Relaxed structures from a DFT study of these cases:
- perovskite CaTiO3 with 3 Hf for Ti in 8 formula units; one quasi-random cell, stress-free
- perovskite CaHfO3; stress-free

They can include metastable forms, forms that only their symmetry keeps from distorting, and reference structures, such as a clean host or a free molecule. Many lattices were held, and may come from another functional. Learned potentials proposed many of the starting structures, and made any amorphous part.

A crystal, started in the perovskite structure (8 Ca, 3 Hf, 24 O and 5 Ti atoms), relaxed in PBEsol with the lattice free:
40
Lattice="7.7571 -0.0079 -0.1057 -0.0079 7.7369 0.0083 -0.1057 0.0082 7.7536" pbc="T T T"
O 2.294 5.439 0.004
Ca 7.55 7.705 -0.033
Ca 3.701 7.698 0.12
O 0.005 2.421 1.544
O 1.636 7.652 1.476
O 5.194 3.865 1.604
O 0.05 5.352 1.633
Ti 1.949 5.762 1.83
Hf 1.942 1.916 1.93
Hf 5.82 1.933 1.873
Hf 5.803 5.797 1.868
O 6.424 7.73 2.126
O 3.886 1.415 2.293
O 3.805 6.215 2.251
O 2.225 3.913 2.411
Ca 0.179 3.919 3.714
Ca 4.066 3.897 3.779
O 1.536 1.578 3.934
O 6.156 2.368 3.88
O 6.101 5.427 3.885
O 1.557 6.107 3.925
Ca 3.59 7.678 4.058
Ca 7.61 7.688 4.087
O 5.592 0.025 5.298
O 3.843 2.216 5.412
O 3.802 5.531 5.473
O 1.56 3.873 5.596
Ti 5.669 1.856 5.703
Ti 1.898 5.753 5.725
Ti 1.803 1.86 5.828
Ti 5.811 5.725 5.781
O 2.2 7.727 6.042
O -0.028 1.658 6.183
O 5.929 3.905 6.186
O -0.067 6.077 6.167
Ca 3.886 3.848 7.381
Ca 0.148 3.894 7.539
O 5.393 1.547 7.605
O 5.413 6.234 7.62
O 2.263 2.239 7.677

A crystal, started in the perovskite structure (8 Ca, 3 Hf, 24 O and 5 Ti atoms), relaxed in r2SCAN+rVV10 with the lattice free:
40
Lattice="7.7626 -0.0071 -0.0975 -0.0071 7.7438 0.0072 -0.0975 0.0072 7.7601" pbc="T T T"
O 2.297 5.455 0.006
Ca 7.566 7.711 -0.029
Ca 3.709 7.701 0.115
O 0.006 2.413 1.55
O 1.638 7.661 1.491
O 5.211 3.868 1.614
O 0.052 5.361 1.634
Ti 1.952 5.769 1.842
Hf 1.945 1.918 1.932
Hf 5.825 1.933 1.879
Hf 5.811 5.8 1.875
O 6.418 7.736 2.13
O 3.89 1.429 2.3
O 3.813 6.217 2.252
O 2.229 3.917 2.401
Ca 0.178 3.915 3.726
Ca 4.062 3.897 3.789
O 1.54 1.59 3.938
O 6.164 2.355 3.889
O 6.111 5.434 3.893
O 1.569 6.107 3.927
Ca 3.606 7.688 4.062
Ca 7.623 7.698 4.088
O 5.608 0.022 5.318
O 3.851 2.205 5.421
O 3.814 5.545 5.481
O 1.582 3.875 5.601
Ti 5.688 1.863 5.718
Ti 1.898 5.767 5.738
Ti 1.817 1.872 5.831
Ti 5.81 5.734 5.786
O 2.196 7.733 6.046
O -0.021 1.67 6.189
O 5.936 3.905 6.187
O -0.057 6.071 6.167
Ca 3.894 3.855 7.4
Ca 0.149 3.895 7.548
O 5.404 1.551 7.618
O 5.429 6.224 7.632
O 2.269 2.235 7.686

A crystal, started in the perovskite structure (8 Ca, 3 Hf, 24 O and 5 Ti atoms), relaxed in LDA with the lattice free:
40
Lattice="7.6767 -0.0089 -0.1127 -0.009 7.6517 0.0071 -0.1125 0.0071 7.6814" pbc="T T T"
O 2.279 5.376 -0.007
Ca 7.458 7.622 -0.044
Ca 3.65 7.61 0.127
O 1.608 7.565 1.441
O 0 2.412 1.518
O 5.111 3.82 1.579
O 0.049 5.278 1.607
Hf 5.756 1.909 1.849
Ti 1.923 5.702 1.83
Hf 5.742 5.731 1.844
Hf 1.918 1.895 1.908
O 6.381 7.643 2.104
O 3.763 6.16 2.234
O 3.843 1.377 2.276
O 2.206 3.871 2.4
Ca 0.181 3.875 3.673
Ca 4.03 3.851 3.741
O 6.09 2.348 3.839
O 6.048 5.349 3.842
O 1.504 1.55 3.894
O 1.534 6.042 3.875
Ca 3.542 7.595 4.031
Ca 7.525 7.603 4.056
O 5.532 0.01 5.239
O 3.787 2.186 5.351
O 3.767 5.465 5.408
O 1.54 3.821 5.537
Ti 5.626 1.851 5.654
Ti 1.854 5.712 5.691
Ti 5.716 5.676 5.711
Ti 1.796 1.864 5.762
O 2.174 7.634 5.983
O -0.044 1.637 6.128
O 5.858 3.847 6.126
O -0.064 6.007 6.113
Ca 3.839 3.81 7.296
O 5.319 1.509 7.528
Ca 0.143 3.855 7.455
O 5.344 6.169 7.541
O 2.24 2.216 7.601
